Relaxed structures: amorphous SiO2/HfO2 with an oxide layer of 75% Ba and 25% Ac

Each slab has the added oxide between SiO2 below and HfO2 above. Learned potentials melted, quenched and relaxed it. DFT then relaxed only its middle, for up to 12 steps.

A slab (Ac2Ba6Hf24O105Si24), relaxed in r2SCAN:
161
Lattice="10.5 0 0 0 10.5 0 0 0 30" pbc="T T F"
O 0.204 5.249 5.364
O 2.096 7.242 5.497
O 9.776 2.42 5.619
O 10 7.893 5.719
O 7.37 8.236 5.702
O 7.091 1.838 5.764
O 4.869 7.239 5.833
O 8.949 10.359 5.828
Si 0.604 6.722 5.984
Si 10.411 3.842 6.201
Si 8.625 1.405 6.25
Si 3.409 7.758 6.342
Si 8.78 8.806 6.301
O 4.255 3.054 6.369
O 3.461 9.398 6.366
Si 6.324 7.329 6.555
Si 5.748 2.313 6.652
O 7.015 5.874 6.744
O 1.421 3.504 6.784
O 9.135 4.276 7.113
O 5.224 0.851 7.173
Si 2.862 2.906 7.29
Si 3.783 0.12 7.397
O 2.651 1.291 7.36
O 6.499 3.457 7.524
Si 7.624 4.631 7.568
O 0.657 6.54 7.602
O 3.221 7.095 7.82
O 8.755 1.414 7.894
O 8.639 8.682 7.949
O 6.136 8.044 8.018
Si 1.826 6.92 8.643
O 3.176 3.6 8.749
Si 7.291 8.768 8.908
O 3.758 9.966 8.858
O 7.843 4.937 9.131
O 7.026 10.352 9.156
Si 8.268 0.881 9.361
O 1.653 8.369 9.396
O 1.818 5.693 9.671
O 7.836 2.316 9.982
Si 2.963 4.613 10.032
Si 2.679 9.51 10.038
Ba 0.514 2.302 10.219
O 9.394 0.266 10.275
O 4.322 5.495 10.275
O 7.624 7.991 10.252
Si 7.702 3.859 10.401
O 2.043 0.31 10.705
O 6.171 3.83 10.964
O 2.49 3.672 11.2
O 3.51 8.696 11.189
Si 5.387 5.157 11.437
O 8.78 4.153 11.575
O 6.493 6.247 11.803
Si 7.16 7.736 11.774
O 5.941 8.753 12.102
Ba 3.936 1.974 12.242
Si 4.388 8.674 12.532
O 10.156 2.16 12.643
O 4.594 4.751 12.773
O 8.315 7.883 12.829
Ba 9.638 10.1 12.757
Si 9.205 3.388 13.045
O 4.003 7.336 13.375
O 4.202 10.011 13.422
O 7.758 2.974 13.738
Si 4.099 5.781 13.967
O 9.864 4.442 14.066
O 5.967 1.321 14.527
O 2.753 5.192 14.545
Si 4.596 0.404 14.81
O 3.422 1.498 14.785
Ba 7.951 6.169 14.791
O 8.638 0.794 14.934
Si 7.48 1.897 15.006
O 5.265 5.791 15.063
Ac 0.861 5.05 15.931
O 10.437 7.555 15.893
Ba 0.55 1.189 16.038
O 4.863 9.922 16.002
O 7.324 2.728 16.411
Ba 4.591 3.409 16.367
Ac 4.765 7.724 16.676
O 1.941 3.142 16.866
O 6.999 6.815 16.933
O 2.221 6.907 16.921
Si 1.025 8.077 16.933
O 1.662 9.574 16.886
O 8.712 4.757 18.426
O 8.714 1.141 18.503
O 6.148 4.594 18.54
O 3.469 4.827 18.549
O 0.914 1.276 18.647
O 3.425 1.321 18.56
O 6.181 1.274 18.643
O 0.67 7.97 18.553
O 5.946 8.582 18.634
Hf 7.506 2.947 18.697
O 0.914 4.863 18.657
O 8.508 8.315 18.728
Hf 7.51 6.419 18.777
O 3.299 8.296 18.773
Hf 2.185 3.049 18.893
Hf 2.296 10.157 18.947
Hf 2.267 6.458 19.098
Hf 7.455 10.046 19.06
Hf 10.041 1.26 20.141
Hf 10.028 4.744 20.135
Hf 4.9 4.75 20.14
Hf 4.849 1.352 20.157
O 8.919 2.993 20.229
Hf 9.958 8.236 20.2
Hf 4.788 8.332 20.239
O 3.708 3.067 20.35
O 8.966 6.458 20.368
O 3.719 10.117 20.426
O 3.747 6.495 20.469
O 6.248 6.531 20.475
O 0.983 9.951 20.511
O 8.927 10.049 20.501
O 0.943 3.033 20.579
O 6.272 3.021 20.571
O 0.982 6.553 20.662
O 6.244 10.06 20.677
O 5.1 1.276 22.283
O 10.352 1.277 22.282
O 5.1 4.777 22.285
O 10.351 4.775 22.28
O 5.101 8.275 22.281
O 10.35 8.282 22.281
O 2.38 1.28 22.477
O 7.63 1.274 22.482
O 2.379 4.779 22.478
O 7.627 4.773 22.478
O 2.378 8.281 22.474
O 7.628 8.277 22.48
Hf 1.265 3.03 22.765
Hf 6.514 3.023 22.768
Hf 1.265 6.531 22.762
Hf 6.515 6.525 22.767
Hf 1.262 10.031 22.763
Hf 6.514 10.026 22.768
Hf 3.848 1.277 23.868
Hf 9.102 1.275 23.87
Hf 3.851 4.778 23.87
Hf 9.102 4.775 23.865
Hf 3.848 8.279 23.865
Hf 9.101 8.278 23.868
O 5.145 3.026 24.242
O 10.396 3.029 24.238
O 5.147 6.53 24.241
O 10.397 6.53 24.235
O 5.139 10.026 24.235
O 10.392 10.031 24.237
O 2.703 3.03 24.294
O 7.955 3.026 24.295
O 2.705 6.531 24.289
O 7.957 6.525 24.29
O 2.698 10.03 24.293
O 7.95 10.027 24.301

A slab (Ac2Ba6Hf24O105Si24), relaxed in r2SCAN:
161
Lattice="10.5 0 0 0 10.5 0 0 0 30" pbc="T T F"
O 7.592 0.254 5.343
O 5.003 0.852 5.333
O 8.409 8.034 5.348
O 2.281 0.068 5.619
O 10.147 10.115 5.569
O 7.334 5.437 5.72
O 4.732 4.597 5.783
O 6.743 2.852 5.888
Si 8.635 9.6 5.87
Si 6.46 1.243 6.003
Si 3.574 0.929 6.131
O 3.147 2.494 6.086
O 2.041 4.934 6.056
O 9.927 5.965 6.153
Si 8.407 6.592 6.178
Si 6.264 4.363 6.338
Si 3.355 4.049 6.471
Si 0.918 10.482 6.517
Si 0.693 5.272 6.924
O 0.814 1.424 7.24
O 8.428 9.501 7.48
O 3.861 0.274 7.607
O 6.341 0.931 7.596
O 0.218 3.897 7.589
O 7.872 6.981 7.671
O 0.94 9.397 7.721
O 5.873 8.886 7.787
O 6.105 4.55 7.97
O 3.555 4.084 8.097
O 1.153 6.205 8.152
Si 7.405 8.448 8.175
Si 5.293 10.36 8.248
Si 0.314 2.493 8.33
O 9.287 2.164 8.723
Si 4.897 4.13 9.01
Si 0.421 9.46 9.258
O 1.321 2.472 9.624
O 9.499 10.188 9.57
Si 1.387 6.722 9.658
O 7.606 8.459 9.747
O 5.292 0.105 9.821
O 5.272 2.764 9.831
O 2.93 7.198 9.853
O 0.382 7.981 9.866
Si 8.984 1.178 9.961
O 1.476 10.375 10.065
O 4.573 5.191 10.253
O 7.507 1.292 10.543
Si 5.846 1.401 10.645
O 5.391 7.677 10.723
Si 1.175 1.302 10.753
O 1.097 5.652 10.811
Si 4.134 6.706 10.823
O 9.431 4.22 11.018
Si 6.974 7.828 11.099
O 10.083 1.436 11.198
O 7.528 6.287 11.231
Si 0.232 4.818 11.914
Si 8.333 5.073 11.907
O 2.186 1.314 11.983
O 5.341 1.378 12.127
O 7.313 8.763 12.324
Ba 3.796 3.462 12.438
O 3.684 6.658 12.406
O 7.245 4.083 12.565
O 1.186 3.973 12.829
O 9.596 5.717 12.82
O 2.984 9.268 12.768
Ac 8.956 10.398 13.138
Si 2.267 0.179 13.228
Si 3.309 7.85 13.606
O 0.79 10.348 13.764
O 7.595 1.719 13.969
Si 7.123 3.267 14.065
O 3.155 0.95 14.315
O 5.509 3.349 14.377
O 2.096 7.377 14.539
O 4.63 8.191 14.498
Ac 5.568 0.117 14.611
O 8.002 4.241 15.005
O 7.988 9.499 15.002
Ba 6.113 5.954 15.216
Ba 10.162 5.608 15.541
Ba 3.216 2.969 16.207
Ba 1.724 9.439 16.266
O 4.416 0.824 16.632
O 7.496 7.254 16.869
Hf 8.286 9.042 16.865
O 9.925 0.055 17.199
O 5.338 4.29 17.192
O 10.28 7.832 17.201
O 0.769 3.99 17.297
O 6.528 9.936 17.384
Ba 5.299 7.494 18.272
Hf 5.084 0.422 18.446
O 3.536 9.47 18.643
O 3.691 2.324 18.824
O 8.968 2.336 18.926
Hf 5.129 3.815 19.011
Hf 10.498 3.758 19.007
O 3.964 5.494 19.039
O 8.737 9.117 19.038
Hf 9.956 0.456 19.078
O 9.533 5.663 19.106
Hf 10.301 7.632 19.146
O 6.183 1.927 19.369
O 0.935 1.809 19.498
O 1.649 7.151 19.701
O 0.776 9.514 19.748
O 5.907 9.767 20.013
O 6.786 4.279 20.121
O 6.819 7.173 20.243
O 1.472 4.181 20.312
Hf 2.68 9.121 20.39
Hf 2.603 2.32 20.507
Hf 7.755 2.39 20.508
Hf 2.798 5.726 20.544
Hf 8.114 5.715 20.592
Hf 7.523 9.027 20.639
O 8.707 0.5 20.907
O 3.402 0.473 20.985
O 3.926 3.874 21.058
O 9.128 3.889 21.084
O 3.789 7.518 21.064
O 9.243 7.474 21.067
O 2.61 2.207 22.681
O 7.859 2.21 22.692
O 2.607 5.711 22.685
O 7.854 5.712 22.698
O 2.605 9.202 22.681
O 7.853 9.206 22.694
O 5.139 2.206 22.882
O 10.386 2.208 22.886
O 5.137 5.706 22.879
O 10.383 5.708 22.886
O 5.134 9.204 22.887
O 10.382 9.203 22.89
Hf 4.025 0.454 23.164
Hf 9.273 0.455 23.175
Hf 4.023 3.955 23.163
Hf 9.271 3.956 23.178
Hf 4.02 7.454 23.166
Hf 9.267 7.456 23.18
Hf 1.363 2.204 24.269
Hf 6.608 2.204 24.276
Hf 1.358 5.704 24.271
Hf 6.603 5.705 24.279
Hf 1.362 9.202 24.271
Hf 6.607 9.204 24.279
O 2.656 0.452 24.635
O 7.903 0.457 24.647
O 2.656 3.951 24.638
O 2.656 7.457 24.645
O 0.216 0.456 24.698
O 5.461 0.456 24.698
O 0.215 3.958 24.7
O 5.46 3.958 24.695
O 7.903 3.953 24.653
O 0.214 7.452 24.702
O 5.46 7.452 24.698
O 7.903 7.46 24.658

A slab (Ac2Ba6Hf24O105Si24), relaxed in r2SCAN:
161
Lattice="10.5 0 0 0 10.5 0 0 0 30" pbc="T T F"
O 1.678 7.81 5.329
O 2.26 10.498 5.562
O 1.025 2.388 5.772
O 1.518 5.007 5.827
O 9.948 6.637 5.794
O 4.038 8.484 5.981
O 7.526 5.428 6.1
Si 1.042 6.544 6.111
Si 2.509 8.99 6.087
Si 2.102 1.363 6.437
O 3.497 2.172 6.427
O 5.747 3.474 6.502
Si 0.705 3.779 6.547
O 9.637 4.157 6.52
O 5.216 6.1 6.462
O 5.687 0.768 6.587
Si 9.001 5.64 6.649
Si 6.244 4.941 6.948
Si 4.978 2.168 7.042
Si 4.938 7.596 6.99
O 6.199 8.6 7.262
O 2.074 9.091 7.64
O 1.365 6.654 7.71
Si 6.011 10.142 7.728
O 1.629 1.094 7.986
O 0.963 3.523 8.149
O 8.922 6.267 8.141
O 7.383 0.137 8.396
O 9.574 1.588 8.445
O 4.189 7.248 8.358
O 6.573 4.87 8.555
Si 1.471 7.997 8.635
O 4.911 2.234 8.685
Si 0.591 2.062 8.789
O 4.709 10.22 8.754
O 7.426 2.563 9.129
O 10.448 8.305 9.062
Si 8.236 1.189 9.264
O 3.668 4.883 9.355
Si 9.257 7.223 9.412
Si 3.735 6.495 9.681
Si 4.323 3.426 9.818
Si 7.065 3.944 9.796
O 2.381 7.493 9.931
O 7.998 7.851 10.059
Ba 2.966 10.452 10.275
O 0.848 1.808 10.351
O 10.14 6.285 10.431
O 5.685 3.761 10.656
O 8.371 4.347 10.685
O 8.428 0.693 10.767
O 3.09 2.853 10.774
O 4.72 6.729 10.932
Ba 6.505 9.306 11.22
Si 9.731 5.024 11.29
O 0.598 4.136 11.397
Si 1.557 2.806 11.473
O 4.332 0.101 12.325
O 6.901 6.475 12.397
Si 5.243 6.545 12.504
O 9.357 5.448 12.827
O 1.355 2.106 12.864
Ba 9.436 0.928 13.019
O 4.908 2.543 13.086
O 4.638 5.157 13.052
O 4.869 7.866 13.264
Si 5.067 0.975 13.447
Si 8.173 6.453 13.398
O 6.644 0.461 13.679
O 8.838 7.925 13.651
Si 4.66 3.848 14.025
Ba 3.003 8.979 14.519
O 0.076 9.708 14.743
O 7.764 5.831 14.804
O 3.35 3.766 14.92
O 4.525 0.652 14.969
O 6.017 3.831 14.965
Ba 1.039 4.738 15.043
Si 9.432 8.58 15.084
O 2.119 6.975 15.687
O 8.194 9.465 15.695
Hf 6.355 10.285 15.71
Si 6.735 5.036 15.784
O 9.98 7.447 16.081
O 5.598 6.048 16.261
O 5.161 8.935 16.509
O 7.79 4.386 16.849
O 6.672 1.274 16.906
O 0.764 2.713 16.917
Ba 3.837 2.411 17.072
Ac 0.292 0.302 17.252
Hf 1.238 7.353 17.386
Hf 4.697 7.283 17.56
O 2.2 9.143 17.584
O 0.447 5.507 17.877
Hf 7.496 2.709 18.041
O 3.039 6.295 18.074
O 5.717 3.625 18.267
O 9.933 8.637 18.464
O 9.082 1.291 18.628
Hf 0.561 3.653 18.646
Ac 8.615 6.197 18.696
O 6.186 6.672 18.704
O 2.283 0.909 18.799
O 9.074 3.789 19.107
O 2.485 3.824 19.205
O 4.39 8.273 19.553
O 1.603 7.628 19.716
Hf 2.577 9.409 19.679
Hf 2.391 5.807 20.005
O 7.159 2.585 20.096
Hf 5.676 3.95 20.227
Hf 9.327 9.279 20.253
O 0.525 2.422 20.372
O 7.804 7.964 20.359
Hf 2.561 1.941 20.522
Hf 9.058 2.083 20.558
Hf 5.929 7.322 20.582
O 4.313 2.677 20.676
O 0.649 5.221 20.711
O 7.159 5.409 20.732
O 4.333 5.609 20.743
O 0.637 10.185 20.692
O 3.695 0.136 20.793
O 8.068 0.212 20.754
O 2.354 3.8 22.376
O 5.856 3.8 22.378
O 9.357 3.801 22.38
O 2.356 9.05 22.365
O 5.853 9.052 22.366
O 9.356 9.055 22.364
O 2.355 1.076 22.56
O 5.855 1.077 22.563
O 9.355 1.081 22.561
O 2.356 6.324 22.571
O 5.857 6.324 22.569
O 9.356 6.327 22.559
Hf 0.605 10.461 22.847
Hf 4.104 10.46 22.846
Hf 7.605 10.463 22.846
Hf 0.605 5.209 22.86
Hf 4.106 5.21 22.861
Hf 7.606 5.209 22.861
Hf 9.356 7.797 23.947
Hf 2.356 2.542 23.956
Hf 5.855 2.542 23.958
Hf 9.356 2.543 23.959
Hf 2.356 7.798 23.952
Hf 5.857 7.799 23.952
O 0.607 3.835 24.332
O 4.104 3.835 24.331
O 7.604 3.835 24.334
O 0.604 9.088 24.318
O 4.104 9.089 24.319
O 7.602 9.088 24.315
O 0.605 1.393 24.378
O 4.104 1.393 24.376
O 7.605 1.393 24.38
O 0.601 6.648 24.382
O 4.106 6.649 24.384
O 7.609 6.649 24.381

A slab (Ac2Ba6Hf24O105Si24), relaxed in r2SCAN:
161
Lattice="10.5 0 0 0 10.5 0 0 0 30" pbc="T T F"
O 0.426 2.668 5.3
O 3.056 2.138 5.422
O 5.72 2.302 5.365
O 8.345 2.953 5.453
O 6.562 4.777 5.931
Si 6.883 3.196 6.06
Si 4.426 1.811 6.213
Si 9.728 3.36 6.161
Si 1.737 2.535 6.256
O 10.031 4.957 6.286
O 4.343 6.039 6.255
O 3.531 8.483 6.333
O 1.696 6.511 6.434
O 4.562 0.267 6.59
Si 3.181 6.99 6.835
O 1.871 3.975 7.025
Si 5.746 5.693 6.98
Si 0.891 5.282 7.126
O 1.403 1.349 7.332
O 6.633 6.939 7.468
Si 4.098 9.515 7.456
O 4.299 2.592 7.636
O 6.863 2.815 7.655
O 9.836 2.84 7.715
O 9.449 0.381 8.19
Si 0.095 1.511 8.288
O 5.412 4.876 8.341
O 5.341 8.984 8.345
Si 5.512 3.273 8.455
O 3.284 7.019 8.47
O 7.892 8.933 8.517
O 2.936 9.624 8.608
O 0.522 5.616 8.664
Si 6.588 8.017 8.672
Si 8.655 10.054 9.287
O 8.554 4.726 9.511
Si 2.838 8.235 9.533
O 0.568 1.768 9.807
Si 10.051 5.303 9.939
O 7.541 0.467 10.024
O 6.101 3.201 9.978
O 6.576 7.274 10.097
O 1.389 8.192 10.258
O 9.636 9.372 10.323
Si 7.48 3.965 10.488
O 9.888 6.698 10.79
O 3.825 8.078 10.805
O 0.183 4.169 10.882
O 2.548 3.14 11.049
Si 10.466 8.207 11.03
Si 0.953 2.726 11.082
O 8.238 2.713 11.239
Si 7.626 1.204 11.432
O 7.169 5.091 11.605
Si 6.787 6.695 11.604
O 3.134 5.629 11.663
Si 3.776 7.064 12.107
O 6.223 1.327 12.162
Si 3.205 4.095 12.173
O 8.616 0.391 12.414
O 5.361 6.718 12.377
O 0.644 2.066 12.482
O 4.714 3.597 12.516
O 7.76 7.537 12.514
O 10.377 8.765 12.603
Si 5.3 2.211 13.228
Si 9.493 9.943 13.406
O 4.144 1.149 13.481
O 3.324 7.727 13.459
O 2.483 4.024 13.651
Ba 9.022 2.871 13.838
Ba 5.483 9.192 13.848
O 0.216 5.427 13.869
O 10.295 0.425 14.41
O 6.184 2.662 14.483
Ac 8.892 6.801 14.568
O 8.565 9.284 14.559
Ac 2.108 1.204 14.658
Si 1.324 4.654 14.679
Ba 4.791 5.221 15.237
O 0.652 3.341 15.456
O 6.555 7.278 15.462
O 8.5 4.536 15.811
O 3.899 10.079 15.805
O 2.129 5.261 15.952
O 1.09 9.281 16.026
O 3.442 2.762 16.236
Hf 9.725 10.026 16.404
O 8.719 1.395 16.623
O 4.085 7.395 16.944
O 8.871 8.108 16.857
Hf 2.814 8.984 16.94
Ba 5.413 1.383 16.965
O 1.065 1.602 17.2
Hf 9.115 3.32 17.151
Hf 1.973 3.523 17.25
Hf 6.989 7.681 17.314
O 6.012 5.943 18.01
O 0.092 4.324 18.173
O 6.532 9.399 18.198
O 10.295 9.916 18.34
O 3.327 4.663 18.449
O 7.659 3.752 18.465
O 3.04 10.33 18.457
Hf 4.063 6.503 18.689
O 2.511 7.81 19.03
Hf 0.978 0.823 19.052
O 4.899 2.342 19.443
O 1.946 2.668 19.437
O 7.713 7.176 19.458
Hf 7.038 5.244 19.649
O 9.949 2.007 19.698
Ba 10.356 7.835 19.884
O 4.949 7.743 20.02
Ba 7.328 1.737 20.116
Hf 3.639 3.54 20.156
Hf 0.111 3.831 20.156
Hf 6.788 8.874 20.188
Hf 3.476 9.28 20.151
O 8.846 4.871 20.639
O 5.217 4.968 20.554
O 1.712 4.892 20.747
O 8.408 9.919 20.659
O 1.698 10.142 20.681
O 5.257 10.202 20.691
O 6.953 3.549 22.336
O 3.446 3.551 22.332
O 10.443 3.551 22.335
O 3.444 8.803 22.326
O 6.949 8.798 22.327
O 10.443 8.803 22.325
O 3.447 0.829 22.521
O 6.946 0.826 22.517
O 10.443 0.83 22.519
O 3.443 6.076 22.529
O 6.946 6.075 22.528
O 10.441 6.077 22.527
Hf 1.691 4.962 22.818
Hf 5.194 4.964 22.819
Hf 8.693 4.958 22.822
Hf 1.693 10.215 22.805
Hf 5.195 10.212 22.809
Hf 8.694 10.209 22.805
Hf 3.446 2.298 23.914
Hf 6.947 2.291 23.915
Hf 10.443 2.294 23.915
Hf 6.944 7.548 23.914
Hf 3.442 7.551 23.912
Hf 10.442 7.55 23.911
O 1.694 1.148 24.334
O 5.199 1.147 24.337
O 8.692 1.143 24.335
O 1.696 3.589 24.289
O 5.193 3.59 24.289
O 8.695 3.586 24.297
O 1.691 6.401 24.342
O 5.194 6.404 24.341
O 8.691 6.399 24.345
O 1.69 8.842 24.278
O 5.19 8.844 24.284
O 8.694 8.841 24.283

A slab (Ac2Ba6Hf24O105Si24), relaxed in r2SCAN:
161
Lattice="10.5 0 0 0 10.5 0 0 0 30" pbc="T T F"
O 8.34 2.939 5.429
O 9.342 5.638 5.668
O 2.795 9.296 5.859
O 4.373 0.968 6.017
O 0.444 3.66 6.027
O 0.24 7.899 5.993
Si 9.357 4.074 6.115
O 2.63 5.498 6.133
O 7.881 7.636 6.389
O 5.598 9.187 6.439
Si 9.432 7.019 6.536
O 2.979 3.093 6.634
O 5.832 3.13 6.557
Si 4.148 9.952 6.565
O 5.072 6.774 6.727
Si 1.552 8.604 6.732
Si 7.42 2.819 6.837
Si 1.805 4.212 6.759
Si 4.413 2.364 6.865
Si 6.339 7.835 7.004
Si 3.541 6.37 7.182
O 8.438 3.956 7.513
O 2.469 7.542 7.597
O 0.802 9.751 7.596
O 7.462 1.465 7.771
O 9.897 6.681 8.076
O 1.189 4.68 8.216
O 3.784 10.035 8.157
O 4.423 2.023 8.454
O 3.766 5.393 8.457
O 6.7 7.83 8.581
Si 0.62 0.262 8.835
O 9.77 1.144 8.821
O 1.883 1.278 8.835
Si 3.447 0.871 9.019
Si 0.252 5.694 9.077
Si 8.202 1.289 9.225
O 7.801 10.153 9.577
O 6.353 5.17 9.738
Si 4.69 5.414 9.826
O 9.329 5.174 9.907
Si 7.194 8.668 9.951
O 1.265 6.156 10.231
O 0.764 10.028 10.296
Si 7.855 5.727 10.424
O 3.914 0.538 10.498
O 8.095 2.293 10.457
O 8.066 7.373 10.496
O 3.542 4.559 10.683
O 4.661 6.792 10.707
O 6.208 8.986 11.213
Si 2.111 5.176 11.282
Si 0.71 10.497 11.868
Si 3.776 0.952 12.028
O 10.19 1.304 11.977
Si 8.625 1.879 11.987
O 7.644 5.336 11.996
O 1.212 4.2 12.092
O 4.229 2.484 12.258
O 2.589 6.408 12.327
Si 4.195 6.609 12.254
O 2.196 0.652 12.419
O 7.625 0.857 12.614
Si 5.742 9.125 12.758
O 0.238 9.35 12.841
O 8.831 3.247 12.895
O 4.759 10.468 12.892
O 4.765 5.259 12.99
O 4.601 7.926 13.062
Si 4.72 3.615 13.349
Si 7.695 4.356 13.298
Ba 0.016 6.736 13.439
O 6.345 3.437 13.542
O 6.723 8.883 13.998
Ba 0.996 2.76 14.212
Ba 8.866 10.338 14.476
O 3.849 3.379 14.643
O 7.979 5.218 14.626
O 1.887 7.964 15.201
O 0.737 5.027 15.265
Ba 3.484 10.007 15.251
Ba 3.17 5.801 15.525
O 9.394 8.052 15.817
O 9.321 2.001 15.9
O 0.755 0.103 16.006
Ac 6.894 7.139 16.015
Ba 6.538 2.712 16.25
Hf 0.644 8.633 16.476
O 4.761 8.077 16.628
O 4.823 0.956 16.756
O 5.374 5.042 16.903
Ac 10.022 4.741 17.226
Hf 10.285 1.304 17.518
O 1.084 2.773 17.614
O 0.478 7.064 17.959
O 3.009 6.322 18.247
O 8.199 6.513 18.191
O 7.98 9.521 18.183
O 2.813 9.8 18.203
O 8.748 2.707 18.27
O 0.085 9.742 18.297
Hf 4.113 8.127 18.507
Hf 4.331 0.934 18.612
O 3.63 2.939 18.552
Hf 4.467 4.835 18.678
Hf 9.389 8.151 18.827
O 6.185 1.471 19.23
O 5.404 6.739 19.275
O 5.216 9.62 19.319
O 6.182 4.287 19.534
O 0.708 4.66 19.483
O 0.631 1.274 19.643
Hf 1.833 2.942 19.648
Hf 1.628 6.422 19.844
Hf 7.076 10.082 19.831
Hf 7.628 2.823 19.867
Hf 7.171 6.115 19.919
Hf 1.539 9.935 19.887
O 3.04 1.019 20.324
O 0.344 8.113 20.271
O 2.938 8.114 20.293
O 8.388 1.013 20.431
O 8.484 4.639 20.407
O 3.099 4.734 20.366
O 8.023 8.089 20.363
O 1.853 2.856 22.011
O 7.105 2.856 22.001
O 1.855 6.355 22.012
O 7.106 6.355 22.001
O 1.853 9.857 22.012
O 7.104 9.857 22.002
O 4.379 2.851 22.207
O 9.632 2.853 22.202
O 4.38 6.351 22.205
O 9.633 6.353 22.2
O 4.379 9.851 22.207
O 9.631 9.851 22.203
Hf 3.266 1.102 22.499
Hf 8.518 1.102 22.487
Hf 3.266 4.601 22.498
Hf 8.518 4.602 22.486
Hf 3.268 8.101 22.497
Hf 8.519 8.101 22.486
Hf 0.601 2.851 23.594
Hf 5.856 2.85 23.588
Hf 0.601 6.351 23.594
Hf 5.855 6.35 23.587
Hf 0.602 9.851 23.594
Hf 5.855 9.85 23.589
O 1.896 1.105 23.971
O 4.709 1.101 24.02
O 7.148 1.104 23.959
O 9.955 1.101 24.014
O 1.896 4.602 23.97
O 4.708 4.601 24.019
O 7.148 4.603 23.957
O 9.954 4.603 24.016
O 1.896 8.104 23.968
O 4.708 8.1 24.019
O 7.147 8.103 23.956
O 9.954 8.1 24.016

A slab (Ac2Ba6Hf24O105Si24), relaxed in r2SCAN:
161
Lattice="10.5 0 0 0 10.5 0 0 0 30" pbc="T T F"
O 6.88 1.986 5.402
O 9.453 3.037 5.391
O 0.9 5.006 5.495
O 8.8 5.603 5.616
O 7.811 8.13 5.637
O 8.746 0.333 5.775
O 3.539 5.602 5.793
O 6.226 5.941 5.895
Si 8.409 1.913 5.978
Si 9.922 4.499 6.012
O 1.839 7.519 6.006
O 4.389 0.881 6.054
O 4.967 3.49 6.101
Si 7.684 6.596 6.238
Si 5.539 1.998 6.325
Si 2.026 5.938 6.259
O 10.185 8.838 6.324
O 2.057 10.131 6.306
Si 4.941 5.082 6.412
Si 8.664 9.329 6.385
Si 1.22 8.806 6.748
Si 3.386 0.126 7.096
O 8.416 2.32 7.549
O 10.035 4.465 7.641
O 3.985 9.291 7.782
O 5.978 1.661 7.87
O 1.813 5.718 7.86
O 7.998 6.759 7.853
O 8.048 9.364 7.905
O 4.933 5.23 8.015
O 3.024 1.074 8.339
O 1.68 3.224 8.438
O 1.264 8.725 8.37
Si 0.859 4.606 8.555
O 5.887 7.891 8.564
Si 7.259 2.281 8.664
Si 7.469 8.053 8.705
O 6.966 3.872 9.109
Si 4.512 8.521 9.083
Si 1.912 1.806 9.238
Si 5.49 4.535 9.336
O 3.52 7.333 9.513
O 0.871 0.6 9.577
O 4.612 3.27 9.819
Si 0.796 9.428 9.785
O 7.749 1.514 9.96
O 0.347 4.895 10.011
O 7.518 8.038 10.333
O 9.897 9.07 10.38
O 5.109 9.324 10.404
O 5.35 5.701 10.495
O 2.41 2.277 10.746
O 2.888 4.969 10.689
Ba 8.707 5.589 10.681
Si 3.809 6.295 10.713
Si 3.458 3.479 10.933
O 1.857 9.003 11.055
Si 6.434 8.888 11.303
Si 7.454 1.277 11.53
O 7.325 10.183 11.765
O 6.019 1.891 11.918
O 3.446 7.08 12.076
Si 2.094 7.957 12.303
O 4.101 3.459 12.434
O 8.591 1.746 12.54
O 6.793 4.356 12.623
O 0.812 7.021 12.621
O 6.115 8.169 12.656
Si 5.724 3.211 12.827
Ba 10.147 10.064 12.779
O 9.193 5.662 13.157
O 2.183 8.813 13.682
Si 10.345 6.555 13.913
O 4.144 10.456 13.902
O 0.529 1.833 14.124
Ac 9.357 3.423 14.209
Ba 6.947 6.525 14.187
O 5.629 2.734 14.358
Ac 2.829 2.048 14.483
O 9.626 7.9 14.504
Si 3.298 9.368 14.749
Ba 6.378 10.458 14.754
O 0.446 5.513 15.002
O 4.161 8.206 15.467
O 3.571 3.827 15.895
O 2.532 10.256 15.876
O 7.706 3.191 16.11
Hf 5.459 3.563 16.254
O 5.64 5.62 16.285
O 4.839 1.418 16.475
O 6.814 8.343 16.462
Hf 5.199 7.416 17.06
Ba 9.397 8.582 17.059
O 1.93 2.045 17.436
Ba 1.822 4.8 17.401
Hf 3.441 0.656 17.597
O 9.116 0.76 17.716
Hf 8.089 2.479 17.939
O 6.022 3.114 18.187
O 9.952 3.25 18.299
O 4.283 9.374 18.309
O 3.455 6.771 18.366
O 0.794 7.084 18.406
O 1.537 10.089 18.443
Hf 0.46 1.286 18.51
O 5.938 6.71 18.892
Hf 2.298 8.354 19.083
O 8.812 7.769 19.447
O 4.035 1.28 19.459
O 3.811 4.357 19.784
O 7.903 2.816 19.892
Hf 5.334 2.997 20.069
Hf 4.376 6.197 20.161
Hf 10.404 6.706 20.166
O 8.782 5.348 20.305
Hf 7.354 6.782 20.262
Hf 4.94 10 20.298
O 0.47 1.789 20.387
Hf 9.714 3.505 20.391
O 0.792 4.912 20.646
O 3.68 8.282 20.557
O 1.058 8.242 20.716
O 6.069 1.19 20.787
O 6.089 5.024 20.767
O 6.347 8.533 20.767
O 4.856 3.159 22.382
O 10.105 3.154 22.373
O 4.856 6.659 22.381
O 10.104 6.657 22.374
O 4.857 10.161 22.381
O 10.106 10.159 22.378
O 2.136 3.16 22.569
O 7.385 3.161 22.575
O 2.135 6.658 22.573
O 7.385 6.662 22.581
O 2.136 10.158 22.572
O 7.386 10.163 22.576
Hf 1.021 1.408 22.855
Hf 6.27 1.412 22.865
Hf 1.023 4.907 22.856
Hf 6.273 4.911 22.866
Hf 1.023 8.408 22.857
Hf 6.274 8.413 22.864
Hf 3.607 3.158 23.964
Hf 8.861 3.159 23.962
Hf 3.609 6.658 23.965
Hf 8.863 6.659 23.965
Hf 3.609 10.158 23.964
Hf 8.86 10.161 23.964
O 4.906 1.409 24.341
O 10.158 1.409 24.334
O 4.907 4.91 24.34
O 10.159 4.907 24.331
O 4.907 8.408 24.337
O 10.159 8.404 24.333
O 2.464 1.411 24.38
O 7.715 1.412 24.389
O 2.464 4.908 24.386
O 7.717 4.91 24.392
O 2.464 8.409 24.387
O 7.717 8.415 24.391
